Computed properties of SnSiMn6Ge4 (P6/mmm)

SnSiMn6Ge4 was modelled from SnCo3Ge2 (P6/mmm; itself a constructed crystal) by replacing 50% of the Sn by Si in an ordered pattern, then replacing Co by Mn.

How was it computed?
We optimised the atoms and lattice with plane-wave PBEsol in GPAW, keeping the symmetry. We then ran r2SCAN (VASP) on the result. For comparison we relaxed it with the machine-learned potential MACE-MPA-0.

Computing times, on virtual CPUs of a shared AMD EPYC server
Method | k-points | One run
PBEsol (GPAW) | 7×7×4 | 4.6 min on 8 CPUs
r2SCAN (VASP) | 7×7×4 | not given
MACE-MPA-0 | n/a | under 1 s on 1 CPU
PBEsol+DMFT (w2dynamics) | 8×8×4 | not given
One run is the wall time to compute the 12-atom cell from scratch, at fixed geometry with those k-points, plus any analysis of its bands, orbitals and charges, which differs between methods. DMFT's k-points and times are for primitive cells, which can have fewer atoms, and one run covers its bands and all the iterations of its loop.

In a related crystal, the density of states within 0.4 eV of E_F still moved on a denser k-mesh. The formation energy's elemental references include antiferromagnetic fcc Mn. The density of states is a broadened average over interpolated bands, and can be 20% or more from the value at the Fermi level itself. The spins were started parallel, and another order may lie lower.

What does the calculation predict?
Property | PBEsol | MACE-MPA-0 | r2SCAN
Formation energy (eV/atom) | −0.137 | −0.115 | n/a
Spin moment per atom (μB) | 0.91 | n/a | 1.06
Volume per atom (Å³) | 14.91 | 15.33 | n/a
Bulk modulus (GPa) | n/a | 96 | n/a
Density of states within 0.4 eV of E_F (states/eV per atom) | 0.71 | n/a | 0.37

It has no band gap in PBEsol, and the states at the Fermi level are mainly Mn d. Dynamical mean-field theory (PBEsol+DMFT in w2dynamics; U = 6 eV and J = 0.76 eV on Mn d) describes the paramagnet at 600 K. Such results depend on U and J. The paramagnet is a bad metal, in which d electrons of Mn scatter too strongly to form quasiparticles, so it has no mass enhancement. It has unscreened d moments of up to 1.7 μB.

What is known of its stability?
At 0 K, MACE-MPA-0 finds no imaginary vibration in a supercell of 48 atoms.

Where are the atoms?
The crystal is hexagonal, P6/mmm (No. 191), with a = 5.102 Å, c = 7.935 Å. Its sites are Mn 3f (0, 1/2, 0), 3g (0, 1/2, 1/2); Ge 4h (1/3, 2/3, 0.251); Si 1a (0, 0, 0); Sn 1b (0, 0, 1/2).